Relaxed structures from a DFT study of interstitial Co at the 30° Shockley partial in Si (Fd-3m)

They can include metastable forms and reference structures, such as a clean host or a free molecule. Learned potentials proposed many of the starting structures, and made any amorphous part.

The defect in the perfect supercell (CoSi576, charge -3), relaxed in r2SCAN:
577
Lattice="20.0042 -18.8602 0 20.0042 18.8602 0 0 0 15.3993" pbc="T T T"
Si 28.869 -6.321 0.034
Si 35.562 -3.935 0.006
Si 4.447 -3.144 -0.001
Si 31.143 -3.107 0.035
Si 37.785 -0.789 -0.002
Si -0.001 -0.003 -0.001
Si 33.344 2.353 0
Si 35.565 3.142 -0.001
Si 28.898 5.497 -0.002
Si 31.121 6.283 -0.001
Si 11.118 8.648 0.003
Si 17.783 8.644 0
Si 24.453 8.643 -0.001
Si 13.345 9.419 0.008
Si 20.006 9.429 0
Si 26.675 9.429 -0.001
Si 20.006 11.787 0
Si 26.675 11.786 -0.001
Si 15.572 12.568 0.011
Si 22.228 12.572 0
Si 22.228 14.93 0
Si 17.779 15.713 0.002
Si 18.895 -15.719 1.923
Si 18.896 -13.361 1.922
Si 25.564 -13.36 1.92
Si 14.45 -12.576 1.923
Si 21.118 -12.574 1.921
Si 14.451 -10.218 1.922
Si 21.12 -10.217 1.92
Si 27.788 -10.213 1.918
Si 10.005 -9.432 1.923
Si 16.673 -9.432 1.921
Si 23.342 -9.431 1.919
Si 10.004 -7.075 1.923
Si 16.673 -7.074 1.92
Si 23.343 -7.073 1.92
Si 29.997 -7.088 1.937
Si 12.227 -6.289 1.921
Si 18.895 -6.289 1.919
Si 25.565 -6.285 1.913
Si 32.214 -6.277 1.891
Si 5.559 -3.93 1.923
Si 12.227 -3.931 1.921
Si 18.897 -3.931 1.919
Si 25.584 -3.928 1.917
Si 32.241 -3.916 1.938
Si 27.82 -3.168 1.898
Si 7.781 -3.144 1.922
Si 14.449 -3.145 1.92
Si 21.12 -3.146 1.918
Si 34.464 -3.148 1.936
Si 1.113 -0.787 1.924
Si 7.781 -0.787 1.922
Si 14.449 -0.787 1.92
Si 21.12 -0.788 1.919
Si 27.791 -0.806 1.92
Si 34.451 -0.79 1.922
Si 3.335 -0.001 1.923
Si 10.004 0 1.921
Si 16.672 -0.002 1.919
Si 23.343 -0.003 1.919
Si 30.007 -0.004 1.916
Si 36.674 -0.003 1.924
Si 3.336 2.357 1.922
Si 10.004 2.358 1.92
Si 16.672 2.356 1.921
Si 23.342 2.355 1.921
Si 30.009 2.354 1.924
Si 36.677 2.355 1.924
Si 5.558 3.143 1.921
Si 12.226 3.143 1.921
Si 18.895 3.142 1.921
Si 25.565 3.14 1.921
Si 32.232 3.14 1.924
Si 12.227 5.5 1.922
Si 18.895 5.5 1.923
Si 25.564 5.498 1.923
Si 32.232 5.498 1.924
Si 7.781 6.289 1.919
Si 14.452 6.28 1.926
Si 21.118 6.285 1.923
Si 27.787 6.285 1.923
Si 14.454 8.635 1.93
Si 21.118 8.643 1.925
Si 27.787 8.642 1.924
Si 10.01 9.42 1.933
Si 16.674 9.427 1.928
Si 23.341 9.429 1.924
Si 16.681 11.785 1.932
Si 23.341 11.787 1.925
Si 18.901 12.571 1.93
Si 25.563 12.573 1.924
Si 18.895 14.929 1.927
Si 21.117 15.715 1.926
Si 20.007 -16.504 3.848
Si 22.229 -15.717 3.847
Si 15.561 -13.362 3.848
Si 22.23 -13.36 3.846
Si 17.784 -12.575 3.847
Si 24.452 -12.573 3.845
Si 11.116 -10.218 3.848
Si 17.784 -10.217 3.846
Si 24.454 -10.215 3.845
Si 13.339 -9.432 3.847
Si 20.007 -9.431 3.845
Si 26.677 -9.429 3.844
Si 13.338 -7.074 3.846
Si 20.006 -7.074 3.844
Si 26.677 -7.071 3.84
Si 8.893 -6.288 3.847
Si 15.56 -6.289 3.845
Si 22.228 -6.288 3.842
Si 8.892 -3.93 3.847
Si 15.561 -3.931 3.845
Si 22.233 -3.93 3.842
Si 28.904 -3.935 3.844
Si 4.448 -3.144 3.849
Si 11.115 -3.144 3.846
Si 17.784 -3.145 3.843
Si 24.457 -3.146 3.837
Si 4.447 -0.786 3.848
Si 11.115 -0.787 3.846
Si 17.784 -0.788 3.844
Si 24.454 -0.788 3.844
Si 31.119 -0.79 3.843
Si 37.787 -0.788 3.849
Si 0.001 -0.001 3.849
Si 6.67 0 3.847
Si 13.338 -0.001 3.845
Si 20.007 -0.002 3.844
Si 26.678 -0.006 3.839
Si 33.342 -0.005 3.848
Si 6.67 2.357 3.846
Si 13.338 2.356 3.846
Si 20.007 2.356 3.846
Si 26.676 2.353 3.846
Si 33.343 2.353 3.849
Si 8.892 3.144 3.845
Si 15.562 3.139 3.847
Si 22.23 3.141 3.846
Si 28.898 3.142 3.847
Si 35.565 3.14 3.849
Si 8.892 5.501 3.845
Si 22.23 5.499 3.848
Si 28.897 5.5 3.849
Si 17.785 6.284 3.849
Si 24.453 6.285 3.848
Si 31.12 6.284 3.848
Si 24.453 8.643 3.849
Si 13.338 9.432 3.848
Si 26.675 9.429 3.848
Si 13.328 11.793 3.829
Si 26.675 11.787 3.848
Si 15.557 12.571 3.85
Si 28.902 -6.291 3.857
Si 35.574 -3.931 3.858
Si 31.125 -3.148 3.859
Si 15.562 5.495 3.85
Si 11.118 6.281 3.851
Si 11.119 8.636 3.855
Si 17.785 8.642 3.852
Si 20.008 9.428 3.851
Si 20.011 11.786 3.853
Si 22.232 12.572 3.852
Si 22.23 14.93 3.85
Si 17.789 15.714 3.856
Si 18.895 -15.719 5.773
Si 18.895 -13.361 5.772
Si 25.564 -13.359 5.771
Si 14.45 -12.576 5.773
Si 21.118 -12.575 5.771
Si 14.45 -10.219 5.772
Si 21.119 -10.217 5.77
Si 27.787 -10.215 5.771
Si 10.005 -9.432 5.773
Si 16.672 -9.432 5.771
Si 23.341 -9.431 5.769
Si 10.004 -7.074 5.772
Si 16.671 -7.075 5.77
Si 23.34 -7.073 5.768
Si 30.009 -7.074 5.779
Si 12.227 -6.289 5.771
Si 18.893 -6.289 5.768
Si 25.564 -6.288 5.764
Si 32.233 -6.289 5.767
Si 5.559 -3.93 5.774
Si 12.226 -3.931 5.771
Si 18.895 -3.931 5.768
Si 25.565 -3.929 5.765
Si 32.232 -3.931 5.78
Si 7.782 -3.144 5.772
Si 14.449 -3.145 5.769
Si 21.119 -3.146 5.767
Si 27.789 -3.147 5.766
Si 34.456 -3.147 5.78
Si 1.113 -0.787 5.774
Si 7.781 -0.787 5.772
Si 14.449 -0.788 5.77
Si 21.119 -0.788 5.769
Si 27.786 -0.789 5.767
Si 34.453 -0.789 5.775
Si 3.336 -0.001 5.773
Si 10.004 -0.001 5.771
Si 16.673 -0.004 5.77
Si 23.342 -0.002 5.768
Si 30.009 -0.002 5.768
Si 36.676 -0.003 5.775
Si 3.336 2.357 5.772
Si 10.004 2.357 5.771
Si 16.673 2.354 5.772
Si 23.341 2.356 5.771
Si 30.008 2.355 5.772
Si 36.676 2.355 5.774
Si 5.559 3.143 5.771
Si 12.227 3.14 5.773
Si 18.895 3.141 5.771
Si 25.564 3.141 5.77
Si 32.231 3.14 5.774
Si 12.228 5.496 5.775
Si 18.896 5.499 5.774
Si 25.564 5.499 5.773
Si 32.231 5.498 5.774
Si 7.782 6.287 5.771
Si 14.449 6.286 5.772
Si 21.118 6.285 5.773
Si 27.786 6.287 5.772
Si 14.448 8.645 5.774
Si 21.119 8.643 5.775
Si 27.786 8.644 5.773
Si 10.007 9.428 5.777
Si 16.672 9.429 5.776
Si 23.342 9.429 5.774
Si 16.669 11.787 5.775
Si 23.343 11.787 5.776
Si 18.894 12.571 5.775
Si 25.565 12.573 5.774
Si 18.899 14.93 5.779
Si 21.121 15.715 5.777
Si 20.006 -16.504 7.698
Si 22.228 -15.717 7.697
Si 15.561 -13.362 7.698
Si 22.23 -13.36 7.696
Si 17.783 -12.576 7.697
Si 24.452 -12.573 7.696
Si 11.116 -10.218 7.698
Si 17.784 -10.218 7.696
Si 24.453 -10.215 7.695
Si 13.338 -9.432 7.697
Si 20.007 -9.432 7.695
Si 26.676 -9.429 7.696
Si 13.337 -7.075 7.696
Si 20.004 -7.074 7.692
Si 26.673 -7.071 7.691
Si 8.894 -6.288 7.698
Si 15.559 -6.289 7.695
Si 22.226 -6.288 7.691
Si 28.898 -6.288 7.698
Si 8.893 -3.93 7.697
Si 15.56 -3.931 7.694
Si 22.229 -3.93 7.692
Si 28.896 -3.93 7.695
Si 35.564 -3.931 7.708
Si 4.449 -3.144 7.7
Si 11.115 -3.144 7.696
Si 17.782 -3.146 7.693
Si 24.453 -3.146 7.691
Si 31.12 -3.146 7.699
Si 4.447 -0.786 7.698
Si 11.115 -0.787 7.696
Si 17.784 -0.788 7.694
Si 24.453 -0.788 7.693
Si 31.117 -0.788 7.695
Si 37.787 -0.788 7.701
Si 0.001 -0.002 7.699
Si 6.67 0 7.697
Si 13.338 -0.002 7.696
Si 20.006 -0.002 7.694
Si 26.676 -0.002 7.693
Si 33.342 -0.004 7.7
Si 6.67 2.358 7.696
Si 13.338 2.355 7.698
Si 20.007 2.356 7.696
Si 26.675 2.356 7.695
Si 33.342 2.354 7.699
Si 8.893 3.144 7.696
Si 15.561 3.141 7.695
Si 22.23 3.142 7.696
Si 28.897 3.144 7.696
Si 35.564 3.14 7.699
Si 8.893 5.501 7.696
Si 15.561 5.499 7.697
Si 22.23 5.5 7.698
Si 28.897 5.501 7.697
Si 11.116 6.287 7.699
Si 17.784 6.285 7.698
Si 24.452 6.286 7.697
Si 31.12 6.284 7.699
Si 11.115 8.644 7.704
Si 17.784 8.643 7.7
Si 24.453 8.644 7.699
Si 13.339 9.429 7.7
Si 20.007 9.428 7.7
Si 26.675 9.43 7.699
Si 13.336 11.788 7.695
Si 20.007 11.786 7.7
Si 26.676 11.787 7.699
Si 15.56 12.571 7.702
Si 22.23 12.572 7.7
Si 22.231 14.93 7.702
Si 17.783 15.714 7.703
Si 18.894 -15.719 9.623
Si 18.895 -13.361 9.622
Si 25.564 -13.359 9.621
Si 14.45 -12.576 9.623
Si 21.118 -12.575 9.621
Si 14.45 -10.219 9.622
Si 21.12 -10.217 9.62
Si 27.788 -10.214 9.623
Si 10.005 -9.432 9.623
Si 16.672 -9.433 9.621
Si 23.342 -9.43 9.62
Si 10.005 -7.074 9.623
Si 16.671 -7.075 9.62
Si 23.338 -7.072 9.615
Si 29.999 -7.07 9.623
Si 12.227 -6.289 9.621
Si 18.893 -6.289 9.618
Si 25.559 -6.287 9.615
Si 32.22 -6.281 9.613
Si 5.559 -3.93 9.624
Si 12.227 -3.931 9.621
Si 18.893 -3.931 9.617
Si 25.564 -3.929 9.616
Si 32.224 -3.924 9.625
Si 7.782 -3.144 9.623
Si 14.45 -3.145 9.62
Si 21.115 -3.146 9.616
Si 27.789 -3.147 9.624
Si 34.451 -3.149 9.634
Si 1.113 -0.787 9.624
Si 7.781 -0.786 9.622
Si 14.45 -0.788 9.621
Si 21.118 -0.788 9.618
Si 27.785 -0.789 9.618
Si 34.452 -0.79 9.627
Si 3.335 -0.001 9.623
Si 10.004 0 9.621
Si 16.672 -0.002 9.62
Si 23.34 -0.001 9.618
Si 30.006 0.002 9.618
Si 36.674 -0.003 9.626
Si 3.336 2.357 9.622
Si 10.004 2.357 9.621
Si 16.672 2.356 9.621
Si 23.341 2.356 9.62
Si 30.006 2.358 9.62
Si 36.676 2.354 9.624
Si 5.559 3.144 9.621
Si 12.227 3.144 9.621
Si 18.895 3.142 9.621
Si 25.563 3.144 9.619
Si 32.231 3.139 9.625
Si 12.226 5.501 9.625
Si 18.895 5.5 9.623
Si 25.563 5.501 9.621
Si 32.231 5.497 9.624
Si 7.782 6.288 9.621
Si 14.449 6.285 9.622
Si 21.118 6.285 9.623
Si 27.786 6.286 9.622
Si 14.449 8.642 9.626
Si 21.118 8.643 9.625
Si 27.786 8.643 9.623
Si 10.006 9.432 9.63
Si 16.671 9.429 9.625
Si 23.341 9.429 9.624
Si 16.672 11.787 9.628
Si 23.341 11.786 9.625
Si 18.895 12.572 9.625
Si 25.564 12.572 9.624
Si 18.893 14.93 9.629
Si 21.117 15.715 9.626
Si 20.006 -16.504 11.548
Si 22.228 -15.717 11.547
Si 15.561 -13.363 11.548
Si 22.23 -13.359 11.546
Si 17.783 -12.576 11.547
Si 24.453 -12.572 11.546
Si 11.116 -10.218 11.548
Si 17.784 -10.218 11.546
Si 24.457 -10.214 11.546
Si 13.339 -9.432 11.547
Si 20.007 -9.432 11.545
Si 26.68 -9.427 11.549
Si 13.338 -7.074 11.546
Si 20.005 -7.074 11.543
Si 26.676 -7.069 11.534
Si 8.893 -6.288 11.548
Si 15.561 -6.289 11.545
Si 22.227 -6.288 11.541
Si 28.896 -6.289 11.549
Si 8.893 -3.93 11.547
Si 15.561 -3.931 11.545
Si 22.227 -3.93 11.54
Si 28.898 -3.931 11.548
Si 4.447 -3.144 11.549
Si 11.115 -3.144 11.546
Si 17.784 -3.145 11.544
Si 24.448 -3.145 11.539
Si 4.447 -0.786 11.548
Si 11.115 -0.787 11.546
Si 17.784 -0.788 11.544
Si 24.452 -0.787 11.541
Si 31.116 -0.791 11.538
Si 0 -0.002 11.549
Si 6.669 0 11.547
Si 13.338 -0.001 11.545
Si 20.007 -0.002 11.544
Si 26.674 0.002 11.541
Si 6.67 2.358 11.546
Si 13.338 2.357 11.546
Si 20.007 2.356 11.546
Si 26.674 2.358 11.543
Si 8.892 3.145 11.545
Si 15.561 3.142 11.545
Si 22.23 3.141 11.546
Si 28.897 3.143 11.546
Si 35.563 3.14 11.549
Si 8.893 5.502 11.546
Si 15.56 5.5 11.547
Si 22.23 5.499 11.548
Si 28.897 5.5 11.547
Si 11.114 6.294 11.547
Si 17.783 6.285 11.548
Si 24.453 6.285 11.548
Si 31.12 6.284 11.548
Si 24.453 8.642 11.549
Si 13.333 9.433 11.546
Si 20.006 9.429 11.549
Si 26.675 9.429 11.549
Si 13.33 11.792 11.532
Si 26.675 11.786 11.549
Si 15.555 12.574 11.549
Si 22.229 12.572 11.549
Si 35.554 -3.929 11.568
Si 31.121 -3.145 11.55
Si 37.786 -0.789 11.551
Si 33.34 -0.009 11.554
Si 33.342 2.349 11.55
Si 17.783 8.643 11.55
Si 11.109 8.653 11.564
Si 20.006 11.787 11.55
Si 22.229 14.93 11.55
Si 17.775 15.714 11.552
Si 18.893 -15.719 13.473
Si 18.896 -13.361 13.472
Si 25.566 -13.358 13.47
Si 14.45 -12.576 13.473
Si 21.118 -12.575 13.47
Si 14.45 -10.219 13.472
Si 21.12 -10.217 13.469
Si 27.803 -10.207 13.473
Si 10.005 -9.432 13.473
Si 16.673 -9.432 13.471
Si 23.343 -9.43 13.47
Si 30.018 -9.39 13.49
Si 10.004 -7.075 13.472
Si 16.673 -7.075 13.47
Si 23.341 -7.072 13.466
Si 30.009 -7.039 13.473
Si 12.227 -6.289 13.471
Si 18.895 -6.289 13.469
Si 25.56 -6.281 13.454
Si 32.278 -6.321 13.467
Si 5.559 -3.93 13.473
Si 12.227 -3.931 13.471
Si 18.897 -3.931 13.469
Si 25.564 -3.924 13.46
Si 32.199 -3.943 13.474
Si 34.419 -3.168 13.494
Si 7.782 -3.144 13.472
Si 14.45 -3.145 13.47
Si 21.12 -3.146 13.469
Si 27.785 -3.145 13.47
Si 1.112 -0.787 13.474
Si 7.781 -0.786 13.471
Si 14.45 -0.787 13.47
Si 21.12 -0.788 13.469
Si 27.78 -0.791 13.462
Si 34.45 -0.807 13.478
Si 3.335 -0.001 13.472
Si 10.004 0 13.47
Si 16.672 -0.002 13.469
Si 23.343 -0.003 13.469
Si 30.001 -0.001 13.458
Si 36.669 -0.006 13.473
Si 3.336 2.357 13.472
Si 10.004 2.358 13.47
Si 16.672 2.356 13.47
Si 23.342 2.355 13.471
Si 30.008 2.355 13.47
Si 36.676 2.352 13.474
Si 5.558 3.145 13.471
Si 12.226 3.145 13.47
Si 18.895 3.142 13.471
Si 25.566 3.14 13.472
Si 32.231 3.139 13.474
Si 12.225 5.503 13.471
Si 18.895 5.5 13.473
Si 25.564 5.498 13.473
Si 32.232 5.497 13.473
Si 7.783 6.294 13.469
Si 14.448 6.289 13.471
Si 21.118 6.285 13.473
Si 27.787 6.285 13.473
Si 14.446 8.646 13.473
Si 21.118 8.643 13.474
Si 27.786 8.642 13.473
Si 16.67 9.43 13.475
Si 23.341 9.429 13.474
Si 16.668 11.788 13.475
Si 23.341 11.787 13.474
Si 18.892 12.572 13.474
Si 25.563 12.572 13.473
Si 18.892 14.93 13.475
Si 21.115 15.715 13.475
Co 30.806 -5.279 14.851
Si 20.006 -16.505 15.397
Si 22.227 -15.718 15.396
Si 15.563 -13.361 15.397
Si 22.229 -13.361 15.395
Si 17.784 -12.574 15.397
Si 24.451 -12.574 15.395
Si 11.116 -10.219 15.398
Si 17.785 -10.217 15.395
Si 24.455 -10.217 15.395
Si 13.339 -9.432 15.397
Si 20.008 -9.431 15.394
Si 26.676 -9.427 15.389
Si 13.338 -7.075 15.396
Si 20.009 -7.073 15.393
Si 26.665 -7.068 15.378
Si 8.893 -6.288 15.397
Si 15.561 -6.289 15.395
Si 22.232 -6.288 15.393
Si 8.893 -3.93 15.397
Si 15.561 -3.931 15.394
Si 22.235 -3.93 15.393
Si 28.914 -3.943 15.367
Si 11.115 -3.144 15.395
Si 17.784 -3.146 15.393
Si 24.46 -3.148 15.394
Si 4.447 -0.786 15.397
Si 11.115 -0.786 15.395
Si 17.784 -0.788 15.394
Si 24.456 -0.79 15.394
Si 31.111 -0.781 15.381
Si 6.669 0 15.396
Si 13.338 -0.001 15.395
Si 20.008 -0.002 15.394
Si 26.681 -0.008 15.396
Si 33.339 -0.005 15.394
Si 6.67 2.358 15.395
Si 13.337 2.357 15.395
Si 20.007 2.356 15.395
Si 26.677 2.35 15.397
Si 8.892 3.145 15.395
Si 15.561 3.143 15.395
Si 22.231 3.141 15.396
Si 28.899 3.139 15.397
Si 8.893 5.503 15.394
Si 15.56 5.5 15.396
Si 22.23 5.499 15.397
Si 11.116 6.291 15.397
Si 17.783 6.286 15.397
Si 24.453 6.285 15.398
Si 13.359 11.772 15.395
